Relaxed point defects in KTl3In4Te8 (P422)

Each is one defect in a periodic cell, named by the atoms that it adds and removes. Nearby atoms may have rearranged, and its site needn't be the most stable one. Unless it was free, the lattice is the bulk crystal's, which may come from another functional.

One Te vacancy (In12K3Te23Tl9, charge +2), relaxed in r2SCAN+rVV10:
47
Lattice="0 8.535 7.2471 8.535 0 7.2471 8.535 8.535 -7.2471" pbc="T T T"
Tl 8.654 8.355 -3.592
Te 7.005 5.837 -1.776
Te 11.363 7.039 -1.833
Te 10.105 11.269 -1.765
Tl 4.467 4.177 -0.071
In 8.619 4.32 -0.007
K 8.532 8.569 0.005
In 12.811 8.567 0.034
Tl 12.698 12.941 0.047
In 8.575 12.845 0.071
Te 2.773 1.613 1.809
Te 7.064 2.807 1.826
Te 10.157 5.906 1.763
Te 5.785 6.989 1.791
Te 14.355 7.019 1.811
Te 11.29 10.139 1.821
Te 15.401 11.091 1.798
Te 7.013 11.271 1.832
Te 10.078 14.357 1.899
In 8.617 4.422 3.54
Tl 4.342 4.329 3.609
Tl 12.841 4.41 3.57
In 4.336 8.577 3.617
Tl 8.712 8.601 3.593
In 12.833 8.582 3.603
Tl 12.648 12.877 3.648
In 8.495 12.783 3.671
In 16.422 12.151 4.103
Te 10.09 2.737 5.327
Te 5.793 1.586 5.431
Te 6.995 5.88 5.382
Te 2.777 7.028 5.393
Te 11.314 7.022 5.404
Te 5.833 10.123 5.421
Te 14.333 10.13 5.421
Te 10.105 11.283 5.427
Te 15.511 14.358 5.486
In 7.855 3.617 6.711
In 4.284 8.587 7.218
K 8.575 8.551 7.245
K 0.106 8.455 7.267
In 12.773 8.528 7.278
Tl 12.923 12.75 7.26
Te 5.838 7.006 9.004
Te 11.299 10.117 9.077
In 4.29 8.529 10.779
Tl 8.587 8.696 10.909

One Te vacancy (In12K3Te23Tl9, charge -2), relaxed in r2SCAN+rVV10:
47
Lattice="0 8.535 7.2471 8.535 0 7.2471 8.535 8.535 -7.2471" pbc="T T T"
Tl 8.54 8.839 -3.622
Te 10.064 11.31 -1.874
Te 6.928 5.756 -1.774
Te 11.257 6.977 -1.845
In 8.553 12.803 -0.066
Tl 4.241 4.117 -0.042
K 8.552 8.541 -0.028
In 12.752 8.514 -0.004
Tl 13.086 12.563 0.049
K 16.984 8.609 0.095
Te 5.705 6.941 1.742
Te 2.739 1.551 1.812
Te 6.94 2.71 1.827
Te 9.987 5.748 1.844
Te 14.294 6.978 1.797
Te 11.27 10.1 1.819
Te 6.994 11.255 1.779
Te 10.031 14.316 1.83
Te 15.724 11.476 1.902
Tl 12.612 4.209 3.571
Tl 8.468 8.346 3.63
In 4.22 8.488 3.582
In 12.781 8.511 3.596
In 8.472 12.807 3.61
Tl 13.008 12.804 3.575
In 8.447 4.202 3.717
Tl 4.231 4.323 3.722
Te 10.03 2.584 5.331
Te 5.772 1.508 5.415
Te 6.941 5.802 5.428
Te 2.687 6.926 5.383
Te 11.23 6.965 5.41
Te 5.714 10.032 5.407
Te 14.298 10.073 5.41
Te 9.995 11.232 5.404
Te 15.46 14.395 5.554
In 4.187 8.465 7.231
In 12.769 8.533 7.194
In 8.493 12.749 7.25
Tl 12.92 12.815 7.187
K 8.497 8.481 7.283
In 9.12 4.673 7.45
Te 5.774 6.955 9.028
Te 11.225 10.022 9.016
In 8.936 4.92 10.666
In 4.268 8.51 10.847
Tl 8.613 8.394 10.968

One Te vacancy (In12K3Te23Tl9, charge +1, atomic moments summing to 0.6 μB), relaxed in r2SCAN+rVV10:
47
Lattice="0 8.535 7.2471 8.535 0 7.2471 8.535 8.535 -7.2471" pbc="T T T"
Tl 8.639 8.392 -3.594
In 7.863 12.091 -3.058
Te 6.993 5.831 -1.791
Te 11.353 7.019 -1.805
Te 10.131 11.26 -1.696
Tl 4.477 4.166 -0.038
In 8.617 4.323 -0.018
In 4.268 8.476 0.024
K 8.523 8.56 0.01
In 12.841 8.568 0.021
In 8.576 12.875 0.085
Te 10.162 5.91 1.745
Te 2.753 1.592 1.786
Te 7.085 2.797 1.822
Te 14.361 7.018 1.825
Te 11.31 10.135 1.812
Te 15.444 11.125 1.832
Te 7.016 11.275 1.833
Te 5.792 6.978 1.852
Te 10.091 14.368 1.921
In 8.656 4.412 3.542
Tl 4.334 4.342 3.603
Tl 12.813 4.41 3.579
In 4.294 8.607 3.606
Tl 8.685 8.582 3.579
In 12.836 8.59 3.609
In 8.512 12.771 3.676
Tl 12.706 12.874 3.652
Te 6.948 5.931 5.24
Te 5.779 1.586 5.376
Te 10.124 2.803 5.371
Te 2.763 7.029 5.388
Te 11.294 7.004 5.377
Te 5.803 10.129 5.426
Te 10.111 11.267 5.433
Te 14.342 10.104 5.452
Te 15.523 14.391 5.49
In 7.753 3.642 6.661
K 8.547 8.513 7.218
In 4.284 8.559 7.227
Tl 4.201 4.383 7.276
K 0.089 8.494 7.266
Tl 12.934 12.771 7.255
Te 5.843 6.981 9.003
Te 11.272 10.099 9.031
In 4.269 8.513 10.78
Tl 8.658 8.747 10.925

One Te vacancy (In12K3Te23Tl9, charge -1, atomic moments summing to 0.6 μB), relaxed in r2SCAN+rVV10:
47
Lattice="0 8.535 7.2471 8.535 0 7.2471 8.535 8.535 -7.2471" pbc="T T T"
Tl 8.557 8.725 -3.637
Te 11.259 6.97 -1.857
Te 10.065 11.31 -1.924
Te 6.954 5.767 -1.776
In 8.552 12.813 -0.1
Tl 4.35 4.138 -0.03
K 8.531 8.539 -0.037
In 12.761 8.502 -0.014
Tl 12.992 12.592 0.04
K 17 8.559 0.066
Te 2.743 1.545 1.799
Te 10.026 5.779 1.846
Te 5.735 6.959 1.776
Te 14.291 6.975 1.804
Te 11.247 10.077 1.798
Te 7.002 11.278 1.752
Te 10.029 14.322 1.802
Te 7 2.737 1.87
Te 15.572 11.311 1.896
Tl 12.677 4.269 3.586
Tl 8.535 8.408 3.635
In 4.251 8.521 3.599
In 12.781 8.53 3.601
In 8.48 12.81 3.601
Tl 12.853 12.821 3.578
Tl 4.258 4.28 3.703
In 8.511 4.264 3.728
Te 5.773 1.512 5.411
Te 10.054 2.684 5.446
Te 2.698 6.944 5.361
Te 11.247 6.986 5.441
Te 5.75 10.056 5.425
Te 14.297 10.085 5.401
Te 10.006 11.243 5.402
Te 15.502 14.362 5.419
Te 6.999 5.814 5.504
In 4.202 8.479 7.21
In 12.789 8.557 7.225
Tl 12.919 12.79 7.182
K 8.521 8.51 7.307
In 8.527 12.771 7.259
In 8.832 4.485 7.512
Te 5.763 6.96 9.018
Te 11.249 10.07 9.055
In 8.845 4.712 10.594
In 4.266 8.514 10.842
Tl 8.555 8.492 10.985

One Tl vacancy (In12K3Te24Tl8, charge -1), relaxed in r2SCAN+rVV10:
47
Lattice="0 8.535 7.2471 8.535 0 7.2471 8.535 8.535 -7.2471" pbc="T T T"
K 8.543 8.534 -6.946
Te 10.121 11.288 -1.874
Te 6.94 5.761 -1.81
Te 11.321 6.94 -1.849
K 8.542 8.536 -0.317
Tl 4.343 4.195 0.001
In 12.807 8.465 -0.01
Tl 12.853 12.717 -0.026
In 8.633 12.781 0.002
Te 2.78 1.603 1.836
Te 6.997 2.712 1.829
Te 10.014 5.797 1.798
Te 14.301 6.925 1.823
Te 5.794 7.028 1.756
Te 11.292 10.064 1.78
Te 7.046 11.238 1.78
Te 15.505 11.309 1.808
Te 10.095 14.305 1.857
Tl 8.621 8.498 3.53
Tl 4.195 4.327 3.606
In 8.499 4.267 3.631
Tl 12.73 4.323 3.613
In 4.286 8.542 3.601
In 12.847 8.545 3.601
In 8.495 12.813 3.622
Tl 12.741 12.85 3.599
In 17.034 12.788 3.634
Te 5.789 1.517 5.444
Te 10.019 2.72 5.442
Te 6.981 5.828 5.433
Te 2.763 7.024 5.438
Te 11.289 7 5.405
Te 5.784 10.098 5.406
Te 14.271 10.129 5.425
Te 10.041 11.252 5.414
Te 15.566 14.338 5.498
K 8.539 8.541 7.241
In 12.764 8.583 7.23
In 8.5 12.773 7.226
In 8.512 4.289 7.25
In 4.27 8.588 7.257
Tl 12.888 12.762 7.255
Te 5.789 7.001 9.033
Te 10.041 5.814 9.076
Te 11.271 10.115 9.083
In 4.259 8.532 10.859
Tl 8.563 8.453 10.966

One In vacancy (In11K3Te24Tl9, charge -3), relaxed in r2SCAN+rVV10:
47
Lattice="0 8.535 7.2471 8.535 0 7.2471 8.535 8.535 -7.2471" pbc="T T T"
Tl 8.763 8.628 -3.64
Te 11.33 7.04 -1.872
Te 6.971 5.824 -1.766
Te 10.042 11.279 -1.795
In 12.813 8.619 -0.068
Tl 4.31 3.772 0.013
In 8.497 4.245 0.008
K 8.537 8.529 0.009
In 8.562 12.798 0.045
In 4.245 8.52 0.067
Te 6.999 2.696 1.833
Te 10.035 5.8 1.806
Te 14.322 7.053 1.758
Te 11.317 10.137 1.802
Te 7.01 11.288 1.834
Te 15.556 11.266 1.812
Te 2.63 1.619 1.886
Te 5.765 7.01 1.871
Te 10.063 14.345 1.885
Tl 4.061 4.317 3.566
In 8.484 4.278 3.613
In 12.807 8.56 3.613
In 17.053 12.823 3.635
Tl 12.892 12.991 3.558
Tl 8.442 8.587 3.664
Tl 4.322 12.748 3.674
In 8.501 12.824 3.671
In 4.253 8.51 3.839
Te 5.779 1.569 5.344
Te 5.871 10.162 5.326
Te 10.033 2.715 5.365
Te 6.997 5.829 5.431
Te 2.671 6.897 5.388
Te 11.3 7.003 5.433
Te 10.054 11.262 5.444
Te 14.288 10.083 5.481
Te 15.532 14.324 5.505
In 8.555 4.264 7.222
Tl 4.338 4.515 7.17
K 0.126 8.543 7.225
Tl 12.78 12.744 7.247
K 8.43 8.547 7.286
Te 10.047 5.798 9.043
Te 5.837 6.881 9.096
Te 11.289 10.068 9.135
In 4.314 8.571 10.627
Tl 8.547 8.271 10.89

One In vacancy (In11K3Te24Tl9, charge -2, atomic moments summing to 0.6 μB), relaxed in r2SCAN+rVV10:
47
Lattice="0 8.535 7.2471 8.535 0 7.2471 8.535 8.535 -7.2471" pbc="T T T"
Tl 4.287 4.252 -3.579
Tl 8.712 8.585 -3.622
Te 11.312 7.033 -1.856
Te 6.964 5.807 -1.763
Te 10.043 11.284 -1.811
In 12.799 8.607 -0.051
Tl 4.315 3.783 0.006
In 8.502 4.246 0.017
In 4.244 8.52 0.034
K 8.536 8.538 0.013
In 8.563 12.794 0.052
Te 6.998 2.696 1.842
Te 10.042 5.799 1.815
Te 5.767 6.977 1.819
Te 14.318 7.042 1.761
Te 11.307 10.148 1.803
Te 15.535 11.269 1.806
Te 2.624 1.64 1.937
Te 7.017 11.276 1.853
Te 10.072 14.358 1.877
Tl 4.101 4.335 3.58
In 8.489 4.279 3.622
Tl 8.494 8.55 3.649
In 12.812 8.571 3.603
In 17.034 12.813 3.628
Tl 12.871 13.003 3.592
In 4.283 8.528 3.714
In 8.512 12.831 3.667
Te 5.868 10.116 5.305
Te 5.773 1.57 5.362
Te 10.035 2.707 5.374
Te 6.987 5.823 5.44
Te 2.746 6.989 5.416
Te 11.299 7.002 5.409
Te 10.047 11.261 5.444
Te 14.293 10.092 5.469
Te 15.541 14.324 5.503
In 8.548 4.255 7.222
Tl 4.376 4.404 7.213
K 0.084 8.558 7.244
K 8.442 8.539 7.274
Tl 12.793 12.739 7.253
Te 10.054 5.79 9.046
Te 5.826 6.925 9.093
Te 11.274 10.074 9.095
In 4.293 8.565 10.678
Tl 8.535 8.318 10.887

One interstitial Te atom (In12K3Te25Tl9, charge -2), relaxed in r2SCAN+rVV10:
49
Lattice="0 8.535 7.2471 8.535 0 7.2471 8.535 8.535 -7.2471" pbc="T T T"
Tl 8.709 8.441 -3.662
In 12.67 8.537 -3.663
In 8.494 12.684 -3.596
Te 7.018 5.924 -1.955
Te 10.07 11.173 -1.795
Te 11.248 6.931 -1.698
In 8.809 4.655 -0.159
Tl 4.079 4.235 -0.121
In 12.798 8.512 0.025
K 8.503 8.566 -0.02
In 8.504 12.74 -0.004
K 8.531 16.91 0.036
Te 2.662 1.535 1.599
Te 6.809 3.786 1.637
Te 10.245 5.987 1.815
Te 14.356 6.973 1.829
Te 5.715 7.096 1.83
Te 11.278 10.126 1.807
Te 6.968 11.217 1.845
Te 15.53 11.158 1.841
Te 10.099 14.244 1.804
Tl 8.41 8.368 3.549
In 4.167 8.649 3.623
In 12.839 8.591 3.577
Tl 4.288 12.787 3.61
In 8.514 12.76 3.603
Tl 4.161 4.208 3.687
In 8.877 4.163 3.682
Tl 12.667 12.774 3.705
Te 5.783 10.163 5.302
Te 6.999 5.777 5.375
Te 11.377 6.973 5.353
Te 14.307 10.119 5.421
Te 15.506 14.274 5.444
Te 5.839 1.401 5.471
Te 2.951 6.913 5.48
Te 9.991 11.236 5.469
Te 10.152 2.512 5.749
K 8.789 8.264 7.009
Tl 4.444 4.1 7.197
In 8.455 4.235 7.252
In 4.523 8.498 7.311
In 12.744 8.627 7.254
Tl 12.837 12.807 7.256
Te 10.045 5.727 9.125
Te 6.727 9.583 9.074
Te 11.121 10.173 9.06
Te 5.671 6.569 9.235
Tl 8.792 8.302 11.08

One interstitial Te atom (In12K3Te25Tl9, charge -1, atomic moments summing to 0.6 μB), relaxed in r2SCAN+rVV10:
49
Lattice="0 8.535 7.2471 8.535 0 7.2471 8.535 8.535 -7.2471" pbc="T T T"
Tl 8.649 8.419 -3.657
In 8.462 12.681 -3.597
Te 6.999 5.902 -1.92
Te 10.049 11.178 -1.799
Te 11.236 6.919 -1.744
Tl 4.078 4.187 -0.128
In 8.818 4.643 -0.145
In 12.765 8.495 0.022
K 8.502 8.557 -0.025
Tl 12.887 12.578 -0.02
In 8.515 12.752 0.001
K 8.571 16.969 0.002
Te 2.702 1.497 1.726
Te 6.851 3.743 1.691
Te 14.368 6.976 1.797
Te 5.755 7.082 1.823
Te 11.257 10.099 1.817
Te 15.522 11.146 1.817
Te 6.981 11.216 1.838
Te 10.083 14.257 1.816
Te 10.245 5.972 1.877
Tl 8.409 8.487 3.566
In 4.216 8.614 3.625
In 12.858 8.568 3.57
Tl 4.323 12.795 3.575
In 8.502 12.768 3.617
In 12.744 16.982 3.586
Tl 4.109 4.213 3.691
In 8.731 4.435 3.733
Tl 12.628 12.743 3.697
Te 5.792 10.177 5.309
Te 5.773 1.398 5.449
Te 11.419 6.953 5.37
Te 14.325 10.112 5.404
Te 15.505 14.279 5.449
Te 10.057 2.656 5.491
Te 6.959 5.84 5.464
Te 2.96 6.935 5.505
Te 10.009 11.241 5.47
K 8.858 8.286 7.01
In 12.794 8.608 7.242
Tl 12.889 12.764 7.249
In 8.457 4.23 7.267
In 4.51 8.547 7.314
Te 11.19 10.127 9.049
Te 10.049 5.702 9.124
Te 6.767 9.537 9.077
Te 5.65 6.557 9.2
Tl 8.83 8.232 11.052

One interstitial K atom (In12K4Te24Tl9, charge +1), relaxed in r2SCAN+rVV10:
49
Lattice="0 8.535 7.2471 8.535 0 7.2471 8.535 8.535 -7.2471" pbc="T T T"
Tl 8.492 8.473 -3.652
In 12.566 8.546 -3.576
Te 6.946 5.925 -1.902
Te 11.125 6.896 -1.843
Te 9.997 11.273 -1.836
Tl 4.221 4.314 -0.232
In 8.688 4.552 -0.153
K 8.45 8.598 -0.013
In 8.488 12.815 -0.035
K 8.529 17.018 -0.034
In 12.499 8.381 0.109
Tl 12.743 12.735 0.229
Te 6.899 3.187 1.491
Te 5.764 6.994 1.738
Te 2.711 1.638 1.798
Te 10.132 5.909 1.841
Te 14.253 6.966 1.779
Te 15.397 11.123 1.81
Te 6.953 11.28 1.8
Te 9.999 14.367 1.793
Te 11.135 10.087 1.9
In 8.486 4.392 3.527
Tl 4.227 4.313 3.578
Tl 12.746 4.345 3.57
Tl 8.601 8.517 3.639
In 12.77 8.54 3.609
In 4.486 8.584 3.648
In 16.956 12.662 3.554
In 8.454 12.832 3.589
Tl 12.649 12.849 3.655
Te 9.926 2.597 5.245
Te 6.936 5.749 5.437
Te 11.223 7.022 5.42
Te 14.253 10.115 5.395
Te 5.888 10.215 5.423
Te 10.036 11.313 5.389
Te 15.531 14.358 5.362
Te 3.215 6.902 5.637
Te 5.29 1.625 5.676
In 8.326 3.99 7.107
In 12.749 8.573 7.241
Tl 12.885 12.694 7.229
K 8.546 8.49 7.28
In 4.439 8.779 7.354
Te 10.054 5.425 8.828
Te 11.287 10.077 9.141
Te 5.752 7.056 9.157
K 7.398 9.484 10.786
Tl 9.632 7.567 10.927

One interstitial K atom (In12K4Te24Tl9, charge +2, atomic moments summing to 0.6 μB), relaxed in r2SCAN+rVV10:
49
Lattice="0 8.535 7.2471 8.535 0 7.2471 8.535 8.535 -7.2471" pbc="T T T"
Tl 8.466 8.475 -3.627
In 12.566 8.531 -3.59
Te 6.936 5.922 -1.906
Te 11.12 6.905 -1.84
Te 10.001 11.274 -1.823
Tl 4.272 4.35 -0.235
In 8.656 4.545 -0.144
K 8.445 8.606 -0.015
In 8.491 12.849 -0.038
In 12.499 8.399 0.101
Tl 12.689 12.674 0.226
Te 6.89 3.154 1.533
Te 5.77 6.992 1.713
Te 2.672 1.618 1.792
Te 10.115 5.909 1.832
Te 14.248 6.984 1.777
Te 15.366 11.152 1.81
Te 6.94 11.303 1.773
Te 9.999 14.37 1.811
Te 11.137 10.097 1.9
In 8.482 4.403 3.541
Tl 4.244 4.239 3.565
Tl 12.749 4.374 3.552
Tl 8.615 8.516 3.625
In 4.547 8.61 3.614
In 12.781 8.56 3.616
In 16.939 12.623 3.582
In 8.446 12.814 3.589
Tl 12.628 12.848 3.685
Te 9.913 2.628 5.276
Te 15.568 14.415 5.322
Te 6.959 5.814 5.45
Te 11.215 7.027 5.406
Te 14.242 10.132 5.422
Te 5.878 10.242 5.425
Te 10.021 11.308 5.402
Te 5.316 1.625 5.64
Te 3.292 6.839 5.605
In 8.288 4.019 7.113
In 12.722 8.57 7.239
Tl 12.848 12.725 7.239
K 17.035 17.041 7.238
K 8.532 8.521 7.253
In 4.42 8.806 7.344
Te 10.109 5.376 8.861
Te 5.724 7.053 9.119
Te 11.235 10.039 9.176
K 7.481 9.399 10.796
Tl 9.757 7.466 10.918

One interstitial Tl atom (In12K3Te24Tl10, charge +3), relaxed in r2SCAN+rVV10:
49
Lattice="0 8.535 7.2471 8.535 0 7.2471 8.535 8.535 -7.2471" pbc="T T T"
In 12.281 8.513 -3.68
Tl 8.386 8.439 -3.641
Te 10.02 11.304 -1.885
Te 6.997 5.776 -1.798
Te 11.147 6.846 -1.799
Tl 4.2 4.339 -0.135
In 4.298 8.476 -0.062
In 12.668 8.366 0.008
K 8.538 8.566 -0.048
In 8.536 12.826 -0.029
Tl 12.729 12.676 0.1
Te 2.569 1.693 1.735
Te 5.875 6.911 1.68
Te 6.938 2.853 1.767
Te 10.111 5.785 1.825
Te 14.332 6.961 1.767
Te 11.264 10.075 1.774
Te 7.03 11.247 1.783
Te 15.424 11.236 1.802
Te 10.035 14.359 1.812
Tl 4.146 4.338 3.483
In 8.504 4.339 3.617
Tl 12.832 4.392 3.572
Tl 8.721 8.481 3.566
In 12.828 8.546 3.575
In 4.768 8.596 3.57
In 8.514 12.778 3.607
In 16.941 12.777 3.597
Tl 12.669 12.769 3.676
Te 5.396 1.61 5.36
Te 9.973 2.705 5.384
Te 6.901 5.796 5.415
Te 3.094 6.973 5.415
Te 11.279 6.988 5.371
Te 14.315 10.082 5.396
Te 10.094 11.214 5.374
Te 15.494 14.371 5.414
Te 5.917 10.259 5.455
In 8.358 4.195 7.187
K 8.548 8.509 7.181
In 4.265 8.876 7.225
Tl 13.005 12.74 7.207
In 8.679 12.825 7.178
Te 9.994 5.73 8.99
Te 5.534 7.04 9.022
Te 11.48 10.131 9.101
Tl 7.162 8.873 10.693
Tl 9.882 8.273 10.78
K 8.491 8.524 14.428

One interstitial Tl atom (In12K3Te24Tl10, charge +1), relaxed in r2SCAN+rVV10:
49
Lattice="0 8.535 7.2471 8.535 0 7.2471 8.535 8.535 -7.2471" pbc="T T T"
Tl 8.604 8.385 -3.561
Te 10.011 11.209 -1.759
Te 7.075 5.824 -1.741
Te 11.302 6.942 -1.748
Tl 4.154 4.274 -1.493
In 4.288 8.538 0.022
In 12.795 8.551 0.03
K 8.58 8.524 0.052
In 8.564 12.808 0.061
K 8.532 17.007 0.052
Tl 13.01 12.729 0.272
Tl 4.42 4.201 1.374
Te 14.374 7.035 1.822
Te 5.885 7.085 1.844
Te 11.276 10.1 1.845
Te 2.696 1.443 1.901
Te 7.133 2.581 1.882
Te 10.005 5.803 1.9
Te 7.059 11.23 1.854
Te 15.541 11.176 1.872
Te 10.079 14.329 1.885
In 12.84 8.569 3.622
Tl 12.67 12.802 3.596
In 8.501 4.234 3.697
In 4.292 8.544 3.654
Tl 8.535 8.468 3.698
In 16.988 12.74 3.693
In 8.53 12.783 3.683
In 12.819 17.002 3.668
Tl 4.056 4.28 4.322
Te 5.781 1.521 5.442
Te 11.227 7.114 5.415
Te 9.941 2.569 5.458
Te 7.003 5.761 5.532
Te 2.747 7.041 5.482
Te 5.874 9.997 5.464
Te 14.357 10.066 5.452
Te 10.074 11.226 5.461
Te 15.51 14.31 5.508
Tl 12.909 12.712 6.928
In 8.56 4.188 7.319
In 4.301 8.546 7.308
K 8.575 8.463 7.294
In 8.566 12.75 7.304
Te 5.818 6.959 9.092
Te 11.264 10.043 9.088
Te 10.013 5.758 9.173
Tl 12.82 12.81 10.063
Tl 8.576 8.438 10.906

One interstitial Tl atom (In12K3Te24Tl10, charge +2, atomic moments summing to 0.6 μB), relaxed in r2SCAN+rVV10:
49
Lattice="0 8.535 7.2471 8.535 0 7.2471 8.535 8.535 -7.2471" pbc="T T T"
Tl 8.602 8.397 -3.567
In 8.468 12.739 -3.549
Te 11.292 6.953 -1.773
Te 10.023 11.207 -1.757
Te 7.041 5.788 -1.73
Tl 4.169 4.251 -1.482
K 8.568 8.515 0.044
In 12.771 8.545 0.029
In 4.291 8.552 0.025
K 8.535 17.025 0.045
In 8.562 12.809 0.055
Tl 13.011 12.7 0.289
Tl 4.44 4.204 1.365
Te 14.354 7.006 1.808
Te 7.029 11.233 1.847
Te 2.734 1.493 1.895
Te 7.108 2.611 1.902
Te 10.02 5.801 1.88
Te 5.845 7.05 1.855
Te 11.276 10.096 1.865
Te 15.554 11.176 1.874
Te 10.072 14.322 1.892
In 12.853 8.556 3.619
Tl 12.676 12.825 3.598
In 8.495 4.283 3.699
In 4.256 8.536 3.658
Tl 8.565 8.483 3.677
In 8.521 12.769 3.674
In 12.84 17.017 3.672
Tl 4.056 4.278 4.329
Te 9.982 2.634 5.447
Te 11.262 7.066 5.428
Te 14.363 10.06 5.447
Te 10.068 11.209 5.447
Te 5.794 1.523 5.465
Te 6.989 5.778 5.544
Te 2.742 7.021 5.493
Te 5.833 10.022 5.46
Te 15.515 14.315 5.499
Tl 12.907 12.707 6.908
In 8.552 4.206 7.325
In 4.297 8.529 7.312
K 8.58 8.47 7.298
In 8.577 12.729 7.299
Te 5.821 6.957 9.094
Te 11.27 10.067 9.088
Te 10.043 5.751 9.168
Tl 12.81 12.827 10.072
Tl 8.554 8.38 10.908

One interstitial In atom (In13K3Te24Tl9, charge +3), relaxed in r2SCAN+rVV10:
49
Lattice="0 8.535 7.2471 8.535 0 7.2471 8.535 8.535 -7.2471" pbc="T T T"
Tl 8.567 8.32 -3.598
In 8.525 12.713 -3.575
Te 6.952 5.779 -1.834
Te 11.303 6.977 -1.839
Te 10.072 11.188 -1.787
Tl 4.172 4.07 -1.042
K 8.532 8.502 0.004
In 12.781 8.527 -0.008
In 8.578 12.779 0.024
K 8.576 17.027 0.048
Tl 13.023 12.632 0.492
Te 14.356 6.967 1.749
Te 2.864 1.633 1.836
Te 6.948 2.798 1.836
In 4.387 4.303 1.796
Te 10.04 5.824 1.791
Te 5.701 6.948 1.782
Te 11.297 10.081 1.835
Te 7.003 11.212 1.793
Te 15.593 11.15 1.861
Te 10.092 14.291 1.859
In 8.493 4.383 3.638
In 4.181 8.54 3.602
Tl 8.688 8.518 3.635
In 12.874 8.515 3.582
In 8.49 12.75 3.616
Tl 12.653 12.837 3.759
Tl 4.133 4.318 4.648
Te 10.001 2.662 5.317
Te 5.82 10.028 5.35
Te 11.273 6.965 5.352
Te 14.339 10.037 5.427
Te 10.034 11.226 5.429
Te 15.554 14.299 5.447
Te 5.833 1.53 5.454
Te 2.73 7.041 5.491
Te 7.013 5.808 5.555
Tl 12.948 12.66 7.076
In 12.709 8.548 7.191
In 8.539 12.823 7.209
In 8.559 4.136 7.26
In 4.358 8.549 7.262
K 8.568 8.512 7.283
Te 11.24 10.103 9.047
Te 10.134 5.679 9.085
Te 5.832 6.967 9.061
Tl 12.786 12.925 10.353
Tl 8.508 8.328 10.902
In 4.339 8.517 10.893

One interstitial In atom (In13K3Te24Tl9, charge +1), relaxed in r2SCAN+rVV10:
49
Lattice="0 8.535 7.2471 8.535 0 7.2471 8.535 8.535 -7.2471" pbc="T T T"
Tl 8.607 8.397 -3.552
In 8.479 12.755 -3.549
Te 10.055 11.229 -1.768
Te 7.079 5.84 -1.747
Te 11.305 6.961 -1.75
Tl 4.163 4.289 -1.536
In 4.254 8.521 0.028
In 12.805 8.553 0.038
K 8.577 8.522 0.058
In 8.589 12.798 0.067
K 8.532 17.019 0.061
Tl 12.987 12.692 0.262
In 4.394 4.155 1.306
Te 5.828 7.023 1.842
Te 14.389 7.048 1.828
Te 2.746 1.48 1.891
Te 7.067 2.633 1.875
Te 9.982 5.816 1.911
Te 11.278 10.09 1.858
Te 7.079 11.217 1.853
Te 15.547 11.182 1.899
Te 10.087 14.334 1.898
In 12.839 8.556 3.633
Tl 12.682 12.807 3.599
In 8.491 4.242 3.706
In 4.275 8.534 3.658
Tl 8.505 8.48 3.7
In 8.53 12.782 3.687
In 12.84 17.014 3.679
Tl 4.098 4.332 4.252
Te 11.199 7.113 5.414
Te 5.787 1.538 5.453
Te 9.941 2.57 5.451
Te 2.75 7.022 5.501
Te 5.863 9.998 5.455
Te 14.358 10.038 5.476
Te 10.062 11.226 5.477
Te 15.531 14.307 5.521
Te 6.995 5.754 5.557
Tl 12.916 12.699 6.918
In 8.559 4.168 7.326
In 4.326 8.529 7.309
K 8.554 8.47 7.31
In 8.558 12.773 7.303
Te 5.833 6.957 9.11
Te 11.23 10.021 9.103
Te 10.058 5.732 9.155
Tl 12.806 12.807 10.017
Tl 8.579 8.434 10.911

One interstitial In atom (In13K3Te24Tl9, charge +2, atomic moments summing to 0.6 μB), relaxed in r2SCAN+rVV10:
49
Lattice="0 8.535 7.2471 8.535 0 7.2471 8.535 8.535 -7.2471" pbc="T T T"
Tl 8.588 8.368 -3.587
In 8.499 12.724 -3.577
Te 7.009 5.796 -1.815
Te 11.301 6.965 -1.813
Te 10.036 11.187 -1.783
Tl 4.179 4.179 -1.139
K 8.537 8.506 0.026
In 12.784 8.527 0.007
In 8.571 12.786 0.033
K 8.555 17.015 0.041
Tl 13.003 12.664 0.431
In 4.384 4.242 1.695
Te 2.795 1.546 1.842
Te 7.025 2.717 1.841
Te 10.035 5.816 1.833
Te 5.78 6.997 1.789
Te 14.356 6.982 1.78
Te 11.282 10.084 1.834
Te 7.01 11.226 1.814
Te 15.57 11.157 1.857
Te 10.092 14.308 1.854
In 4.237 8.533 3.606
In 12.852 8.53 3.591
In 8.513 12.763 3.628
In 12.855 17.035 3.643
In 8.496 4.322 3.655
Tl 8.609 8.493 3.659
Tl 12.66 12.83 3.715
Tl 4.127 4.311 4.562
Te 5.816 1.512 5.45
Te 9.983 2.627 5.367
Te 11.251 7.016 5.373
Te 5.844 10.016 5.378
Te 14.333 10.054 5.424
Te 10.052 11.232 5.432
Te 7.017 5.798 5.541
Te 2.73 7.05 5.471
Te 15.54 14.302 5.465
Tl 12.94 12.701 7.056
In 12.756 8.543 7.218
In 8.554 12.799 7.242
In 8.56 4.156 7.278
In 4.34 8.545 7.262
K 8.571 8.506 7.284
Te 10.075 5.715 9.112
Te 5.833 6.971 9.062
Te 11.253 10.081 9.059
Tl 12.789 12.847 10.313
Tl 8.549 8.376 10.889
